Relaxed structures from a DFT study of Sb on Si's site in SiO2 (P3221)

They can include metastable forms and reference structures, such as a clean host or a free molecule. Learned potentials proposed many of the starting structures, and made any amorphous part.

A periodic cell (O96SbSi47, net moment 1 μB), relaxed in HSE06:
144
Lattice="-12.2981 4.2602 0 -2.4596 -12.7805 0 7.3788 4.2602 10.8321" pbc="T T T"
Si -6.02 -10.521 0.008
Si -8.482 -6.276 0.005
Sb -13.631 -6.001 0.049
Si -6.091 -1.992 0.004
Si -1.19 -2.012 0.014
Si -8.55 2.267 0.008
O -7.034 -5.99 0.645
O -2.162 -6.01 0.627
O -11.81 -5.91 0.588
O -12.014 2.452 0.616
O -7.087 2.503 0.634
O -4.558 -10.358 0.683
O -4.644 -1.777 0.675
O -9.591 -1.727 0.678
O -4.597 -6.767 1.146
O -12.028 -2.569 1.136
O -7.117 -2.482 1.144
O -4.607 1.802 1.145
O -9.457 -6.804 1.184
O -2.183 -2.465 1.204
O -9.548 1.766 1.173
O -2.196 -11.353 1.475
Si -10.919 -6.512 1.794
Si -6.049 -6.53 1.799
Si -1.174 -6.543 1.784
Si -3.653 -2.295 1.836
Si -8.556 -2.223 1.811
Si -11.017 1.994 1.792
Si -6.068 2.018 1.784
Si -3.678 -10.889 1.942
O -11.584 -7.861 2.358
O -6.585 -7.919 2.405
O -1.741 -7.935 2.39
O -4.138 -3.71 2.435
O -6.568 0.631 2.428
O -9.049 -3.611 2.457
O 0.778 -3.647 2.452
O -1.89 0.578 2.547
O 1.311 -1.119 2.922
O -6.007 3.134 2.946
O -3.591 -9.693 3.028
O -5.986 -5.453 2.997
O -10.847 -5.44 2.998
O -1.066 -5.448 2.96
O -8.459 -1.099 2.965
O -3.656 -1.24 3.059
Si -10.06 4.308 3.524
Si -7.509 -8.522 3.582
Si -2.635 -8.531 3.608
Si -9.944 -4.264 3.625
Si -5.06 -4.297 3.625
Si -0.146 -4.291 3.605
Si -7.491 0.021 3.603
Si -2.752 -0.088 3.721
O -8.419 -7.373 4.243
O -5.989 -3.143 4.249
O 1.33 1.176 4.221
O -3.534 -7.37 4.256
O -1.094 -3.166 4.256
O -10.899 -3.145 4.273
O -8.385 1.181 4.268
O -3.675 1.041 4.388
O -6.547 -0.636 4.73
O -4.087 3.621 4.709
O -9.108 3.695 4.659
O -1.658 -9.111 4.751
O -8.989 -4.866 4.773
O -4.138 -4.895 4.805
O 0.795 -4.905 4.76
O -1.754 -0.693 4.83
Si -8.519 2.375 5.343
Si -8.505 -6.263 5.41
Si -3.617 -6.278 5.443
Si 1.315 -6.277 5.421
Si -1.173 -2.066 5.433
Si -6.051 -2.012 5.397
Si -3.646 2.26 5.441
Si 1.301 2.279 5.394
O -7.07 2.823 5.908
O 0.286 -1.79 6.049
O 2.761 2.498 6.032
O -7.06 -6.042 6.076
O -2.17 -6.02 6.098
O -9.541 -1.755 6.084
O -4.601 -1.789 6.063
O -2.182 2.461 6.073
O 2.793 -2.376 6.527
O -4.623 -6.817 6.585
O 0.298 -6.781 6.563
O -2.154 -2.598 6.595
O -7.072 -2.486 6.55
O 0.299 1.794 6.559
O -4.683 1.895 6.614
O -7.077 6.033 6.551
Si -6.183 2.19 7.094
Si -6.074 -6.561 7.239
Si -1.136 -6.51 7.236
Si -3.603 -2.295 7.228
Si -8.511 -2.25 7.223
Si 1.336 -2.222 7.193
Si -1.15 2.003 7.226
Si 3.769 2.021 7.197
O -6.952 0.828 7.453
O -1.665 -7.876 7.896
O -4.145 -3.657 7.886
O -9.018 -3.625 7.884
O 0.882 -3.617 7.862
O -1.621 0.615 7.885
O 3.251 0.652 7.865
O -4.183 4.856 7.882
O 3.843 3.153 8.343
O -5.984 -5.452 8.399
O -0.996 -5.383 8.378
O 3.885 -5.393 8.392
O -3.49 -1.152 8.357
O 1.372 -1.099 8.35
O -1.081 3.138 8.371
O -6.119 3.15 8.386
Si -7.532 0.161 8.79
Si 2.325 -8.514 9.02
Si -5.093 -4.273 9.036
Si -0.049 -4.251 9.02
Si -2.568 -0.019 9.028
Si 2.31 0.026 9.015
Si -5.134 4.248 9.039
Si -0.154 4.274 9.035
O -6.089 -3.152 9.61
O 3.828 -3.107 9.642
O -6.195 -0.237 9.613
O 1.399 -7.373 9.673
O -0.995 -3.13 9.679
O -3.486 1.133 9.665
O 1.375 1.16 9.668
O -6.066 5.383 9.694
O -1.101 5.407 9.679
O -4.16 -4.87 10.211
O 0.899 -4.87 10.174
O -1.654 -0.651 10.195
O 3.234 -0.611 10.174
O -4.211 3.592 10.185
O 5.688 3.626 10.189
O 0.779 3.652 10.195
Si 3.764 -1.991 10.807
Si -3.638 2.232 10.827

A periodic cell (O96SbSi47, charge -1), relaxed in HSE06:
144
Lattice="-12.2981 4.2602 0 -2.4596 -12.7805 0 7.3788 4.2602 10.8321" pbc="T T T"
Si -6.001 -10.462 0.031
Sb -13.755 -6.774 0.022
Si -8.537 -6.292 0.05
Si -1.147 -1.993 0.009
O -11.986 -6.151 0.613
O -2.189 -6.029 0.585
O -9.588 -1.821 0.647
O -7.064 2.562 0.615
O -4.568 -10.202 0.707
O -7.08 -6.029 0.688
O -4.652 -1.757 0.67
O -12.014 2.517 0.692
O -4.63 -6.775 1.146
O -12.054 -2.572 1.121
O -7.109 -2.523 1.122
O -2.182 -2.461 1.149
O -4.606 1.828 1.145
O -9.519 1.858 1.11
O -9.515 -6.795 1.22
Si -11.015 -6.559 1.798
Si -6.064 -6.537 1.831
Si -1.208 -6.545 1.759
Si -8.552 -2.283 1.791
Si -3.628 -2.252 1.815
Si -10.959 2.015 1.801
Si -6.072 2.04 1.774
O -2.166 -10.543 1.913
Si -3.736 -10.555 2.068
O -1.789 -7.863 2.45
O -4.111 -3.652 2.444
O -11.407 0.584 2.392
O -6.597 0.646 2.393
O -11.489 -7.932 2.512
O -6.597 -7.901 2.497
O -9.051 -3.653 2.462
O -1.865 0.785 2.507
O -1.07 -5.369 2.864
O -8.429 -1.146 2.93
O -10.93 -5.425 2.956
O -5.955 -5.425 2.993
O -3.558 -1.154 2.994
O 1.4 -1.17 3.001
O -6.013 3.122 2.966
O -3.977 -9.402 3.188
Si -0.107 -4.266 3.518
Si -7.538 -8.537 3.642
Si -2.711 -8.478 3.623
Si -10.003 -4.29 3.597
Si -5.048 -4.253 3.614
Si -7.484 -0.011 3.572
Si -2.667 0.017 3.653
Si -9.961 4.227 3.662
O -0.993 -3.062 4.11
O -10.948 -3.151 4.234
O -6.01 -3.106 4.193
O -8.481 -7.408 4.293
O -3.443 -7.215 4.289
O -8.437 1.092 4.254
O -3.645 1.047 4.407
O 1.41 1.059 4.377
O -1.757 -9.196 4.714
O 0.755 -4.909 4.718
O -6.509 -0.615 4.709
O -1.598 -0.583 4.699
O -9.057 -4.893 4.759
O -4.138 -4.795 4.828
O -9.009 3.582 4.795
O -4.181 3.592 4.812
Si -1.062 -1.973 5.298
Si -8.548 -6.263 5.426
Si 1.275 -6.28 5.378
Si -6.052 -2.011 5.38
Si -8.502 2.198 5.425
Si 1.282 2.267 5.424
Si -3.589 -6.166 5.473
Si -3.644 2.236 5.493
O -9.574 -1.766 6.017
O 0.387 -1.76 5.969
O -7.091 -6.04 6.067
O -4.604 -1.862 6.061
O -7.047 2.42 6.067
O -2.173 2.477 6.096
O 2.728 2.579 6.077
O -2.156 -5.92 6.157
O -2.066 -2.49 6.422
O -4.619 -6.789 6.546
O -7.129 -2.485 6.469
O 0.283 -6.766 6.55
O 2.789 -2.55 6.587
O 0.3 1.803 6.618
O -7.108 6.066 6.589
O -4.6 1.785 6.707
Si -3.503 -2.37 7.135
Si -6.061 -6.532 7.208
Si 1.325 -2.254 7.185
Si -8.549 -2.242 7.168
Si 3.735 2.065 7.226
Si -1.138 -6.502 7.255
Si -6.086 1.98 7.285
Si -1.158 2.013 7.259
O -3.755 -3.897 7.626
O -9.046 -3.623 7.838
O 0.752 -3.603 7.846
O -1.67 -7.896 7.861
O -6.579 0.61 7.947
O -1.626 0.63 7.922
O 3.235 0.677 7.869
O -4.137 4.887 7.883
O -5.901 -5.388 8.318
O 3.795 -5.373 8.307
O -3.376 -1.258 8.296
O 1.378 -1.107 8.318
O -6.071 3.162 8.383
O -1.105 3.154 8.4
O 3.819 3.18 8.392
O -0.993 -5.447 8.461
Si -4.863 -4.223 8.77
Si 2.339 -8.487 9.021
O -5.573 -2.829 8.972
Si -2.577 -0.077 9.02
Si 2.299 0.02 9.004
Si -5.071 4.242 9.03
Si -0.15 4.285 9.027
Si -0.102 -4.248 9.052
Si -7.567 -0.032 9.064
O 3.765 -3.105 9.61
O 1.461 -7.332 9.712
O -1.061 -3.147 9.718
O -3.558 1.033 9.66
O 1.367 1.16 9.653
O -5.968 5.384 9.716
O -1.06 5.451 9.655
O -4.109 -4.809 10.1
O -4.138 3.548 10.143
O 5.74 3.629 10.148
O 0.886 -4.824 10.188
O -1.664 -0.658 10.218
O 3.2 -0.622 10.174
O 0.775 3.653 10.19
O -6.775 -0.676 10.276
Si 3.727 -2.017 10.793
Si -3.65 2.163 10.807
Si 1.287 2.264 10.824
Si -1.138 6.608 10.778

A periodic cell (O96SbSi47, charge +1), relaxed in HSE06:
144
Lattice="-12.2981 4.2602 0 -2.4596 -12.7805 0 7.3788 4.2602 10.8321" pbc="T T T"
Si -8.472 -6.271 0.003
Si -11.006 -2.028 0.002
Si -8.544 2.251 0
O -4.588 -10.294 0.619
O -7.023 -6 0.632
O -2.169 -6.032 0.593
O -11.736 -5.876 0.649
O -4.635 -1.773 0.634
O -12.012 2.511 0.631
O -7.091 2.502 0.636
O -9.564 -1.767 0.66
O -12.023 -2.541 1.146
O -7.093 -2.499 1.135
O -4.609 1.804 1.141
O -9.421 -6.813 1.208
O -4.595 -6.746 1.175
O -2.177 -2.486 1.154
O -9.557 1.759 1.15
O -2.193 -11.099 1.356
Si -6.053 -6.51 1.818
Si -1.182 -6.533 1.771
Si -3.639 -2.275 1.798
Si -8.533 -2.248 1.803
Si -11.016 1.995 1.79
Si -6.07 2.016 1.788
Si -3.725 -10.774 1.885
Si -10.841 -6.535 1.881
O -11.576 -7.869 2.375
O -6.579 -7.896 2.443
O -1.706 -7.943 2.38
O -4.137 -3.661 2.449
O 0.752 -3.64 2.432
O -6.569 0.632 2.436
O -9.035 -3.631 2.46
O -1.784 0.627 2.48
O -1.104 -5.427 2.941
O 1.354 -1.129 2.935
O -6.008 3.141 2.941
O -3.619 -9.628 2.995
O -6.002 -5.405 2.989
O -3.597 -1.172 2.978
O -8.443 -1.124 2.956
O -10.815 -5.451 3.053
Si -7.525 -8.513 3.596
Si -2.622 -8.504 3.595
Si -5.069 -4.258 3.624
Si -0.171 -4.281 3.59
Si -7.503 0.014 3.597
Si -2.685 -0.035 3.647
Si -10.018 4.275 3.575
Si -9.916 -4.248 3.655
O -8.467 -7.368 4.229
O -3.508 -7.322 4.208
O -8.437 1.158 4.239
O 1.358 1.156 4.226
O -10.888 -3.137 4.282
O -6 -3.109 4.26
O -1.1 -3.146 4.254
O -3.61 1.102 4.303
O -1.687 -9.138 4.74
O 0.774 -4.901 4.739
O -9.053 3.667 4.705
O -4.152 -4.867 4.806
O -8.964 -4.847 4.805
O -6.57 -0.605 4.759
O -1.702 -0.645 4.764
O -4.142 3.631 4.756
Si -8.515 -6.27 5.412
Si -3.603 -6.253 5.41
Si 1.303 -6.257 5.418
Si -6.067 -1.985 5.412
Si -1.149 -2.015 5.402
Si -8.528 2.3 5.371
Si -3.643 2.256 5.43
Si 1.286 2.263 5.401
O 0.311 -1.753 6.024
O 2.74 2.498 6.045
O -7.076 2.601 6.002
O -7.055 -6.09 6.054
O -2.161 -6.001 6.071
O -4.615 -1.765 6.079
O -9.552 -1.721 6.083
O -2.185 2.479 6.068
O -4.597 -6.842 6.539
O 2.777 -2.45 6.546
O -7.089 6.028 6.549
O 0.297 -6.76 6.57
O -7.082 -2.458 6.577
O -2.134 -2.493 6.588
O -4.65 1.793 6.6
O 0.276 1.761 6.551
Si -6.049 -6.62 7.187
Si -1.152 -6.51 7.222
Si -3.592 -2.271 7.214
Si -8.54 -2.248 7.217
Si 1.317 -2.229 7.193
Si -1.168 1.994 7.222
Si 3.757 2.008 7.199
Si -6.12 2.067 7.179
O -4.082 -3.682 7.833
O 0.808 -3.617 7.835
O -6.723 0.681 7.751
O -1.681 -7.886 7.864
O -9.042 -3.63 7.862
O -1.679 0.609 7.877
O 3.247 0.632 7.857
O -4.133 4.806 7.855
O -5.946 -5.499 8.347
O -1.057 -5.389 8.378
O 3.839 -5.418 8.425
O -3.546 -1.182 8.415
O 1.375 -1.117 8.36
O -6.061 3.124 8.393
O -1.084 3.119 8.376
O 3.835 3.132 8.353
Si -5.014 -4.356 8.944
Si -7.65 0.127 8.928
Si 2.311 -8.522 9.008
Si -0.109 -4.249 9
Si -2.596 -0.026 9.039
Si 2.294 0.033 9.011
Si -5.086 4.237 9.029
Si -0.157 4.269 9.018
O -6.066 -3.198 9.478
O 3.717 -3.027 9.603
O 1.35 1.181 9.627
O -1.099 5.419 9.65
O 1.383 -7.38 9.66
O -1.043 -3.123 9.673
O -3.546 1.099 9.686
O -5.996 5.4 9.664
O 0.846 -4.866 10.147
O -4.157 -4.867 10.202
O -1.673 -0.65 10.207
O 3.204 -0.559 10.21
O -6.63 -0.33 10.153
O -4.163 3.602 10.186
O 5.705 3.639 10.168
O 0.769 3.665 10.193
Si 1.315 -6.253 10.804
Sb -6.045 -1.938 10.826
Si 3.729 -1.948 10.82
Si 1.288 2.273 10.814
Si 6.209 2.256 10.823

A periodic cell (O96SbSi47, net moment 1 μB), relaxed in HSE06:
144
Lattice="-12.2981 4.2602 0 -2.4596 -12.7805 0 7.3788 4.2602 10.8321" pbc="T T T"
Sb -13.619 -6.539 0.015
Si -8.509 -6.289 0.03
Si -1.14 -1.972 0.01
O -11.89 -6.023 0.622
O -2.182 -6.045 0.593
O -7.074 2.548 0.618
O -4.556 -10.25 0.662
O -7.06 -6.019 0.673
O -9.583 -1.814 0.653
O -4.643 -1.765 0.656
O -12.002 2.563 0.683
O -12.045 -2.579 1.139
O -7.101 -2.512 1.123
O -9.532 1.821 1.128
O -4.6 1.831 1.133
O -9.482 -6.81 1.209
O -4.617 -6.772 1.158
O -2.173 -2.439 1.155
O -2.173 -10.782 1.783
Si -1.201 -6.56 1.768
Si -10.947 -6.542 1.825
Si -6.059 -6.53 1.828
Si -8.541 -2.271 1.795
Si -3.632 -2.262 1.81
Si -10.978 2.013 1.805
Si -6.066 2.034 1.77
Si -3.763 -10.648 2.016
O -11.543 -7.904 2.447
O -1.765 -7.917 2.428
O -4.108 -3.667 2.437
O -11.477 0.597 2.385
O -6.58 0.64 2.393
O -6.584 -7.905 2.479
O -9.032 -3.646 2.466
O -1.892 0.727 2.505
O -1.085 -5.409 2.898
O -8.43 -1.133 2.935
O -10.878 -5.435 2.994
O -5.966 -5.422 2.994
O -3.596 -1.177 3.006
O 1.392 -1.166 2.998
O -6.007 3.125 2.954
O -3.855 -9.486 3.129
Si -0.134 -4.278 3.536
Si -7.531 -8.533 3.625
Si -2.685 -8.48 3.63
Si -9.959 -4.274 3.622
Si -5.05 -4.255 3.612
Si -7.482 0.002 3.572
Si -9.976 4.246 3.637
Si -2.705 -0.016 3.671
O -6 -3.099 4.2
O -1.034 -3.099 4.158
O -8.423 1.125 4.24
O -8.476 -7.399 4.265
O -3.47 -7.239 4.26
O -10.913 -3.146 4.256
O 1.399 1.093 4.337
O -3.658 1.047 4.405
O -1.738 -9.181 4.732
O 0.772 -4.904 4.712
O -6.519 -0.605 4.717
O -1.639 -0.612 4.72
O -9.014 -4.88 4.779
O -4.148 -4.812 4.828
O -9.001 3.624 4.756
O -4.162 3.6 4.79
Si -1.083 -1.992 5.329
Si -8.535 -6.275 5.419
Si 1.29 -6.266 5.391
Si -6.051 -1.998 5.378
Si -8.498 2.242 5.4
Si 1.284 2.264 5.433
Si -3.597 -6.188 5.456
Si -3.647 2.243 5.486
O 0.371 -1.754 5.977
O -9.567 -1.734 6.049
O -7.046 2.489 6.044
O -7.077 -6.077 6.063
O -2.164 -5.937 6.135
O -4.602 -1.836 6.064
O -2.172 2.476 6.083
O 2.73 2.559 6.085
O -4.609 -6.82 6.542
O 0.284 -6.76 6.548
O -7.11 -2.47 6.492
O -2.07 -2.496 6.485
O 2.795 -2.507 6.564
O 0.29 1.781 6.606
O -7.102 6.043 6.57
O -4.61 1.812 6.702
Si -6.058 -6.593 7.196
Si -1.142 -6.503 7.243
Si -3.52 -2.343 7.151
Si -8.539 -2.242 7.18
Si 1.33 -2.243 7.179
Si 3.748 2.038 7.223
Si -6.1 2.023 7.261
Si -1.166 2.002 7.251
O -3.861 -3.838 7.683
O -9.04 -3.628 7.831
O 0.778 -3.609 7.828
O -1.677 -7.892 7.857
O -6.626 0.639 7.882
O -1.662 0.617 7.902
O 3.243 0.654 7.866
O -4.136 4.832 7.873
O -5.913 -5.462 8.331
O -3.447 -1.254 8.342
O 1.38 -1.115 8.332
O -1.006 -5.429 8.436
O 3.829 -5.407 8.364
O -1.101 3.14 8.395
O 3.848 3.147 8.393
O -6.091 3.16 8.406
Si -4.911 -4.305 8.815
Si 2.344 -8.498 9.011
Si -0.091 -4.247 9.026
Si -2.594 -0.071 9.026
Si -7.591 0.032 9.021
Si 2.298 0.021 9.008
Si -5.079 4.237 9.042
Si -0.153 4.279 9.022
O -5.756 -2.957 9.073
O 3.743 -3.078 9.607
O 1.363 1.167 9.641
O 1.44 -7.35 9.683
O -1.042 -3.142 9.7
O -3.565 1.041 9.674
O -5.953 5.409 9.712
O -1.072 5.445 9.65
O -4.144 -4.826 10.145
O 0.896 -4.834 10.161
O -1.67 -0.663 10.21
O 3.202 -0.601 10.192
O -4.155 3.553 10.167
O 0.777 3.659 10.187
O 5.763 3.664 10.153
O -6.712 -0.534 10.251
Si 1.365 -6.219 10.828
Si 3.726 -1.995 10.805
Si -3.647 2.172 10.822
Si 1.29 2.268 10.817
Si -1.149 6.573 10.801
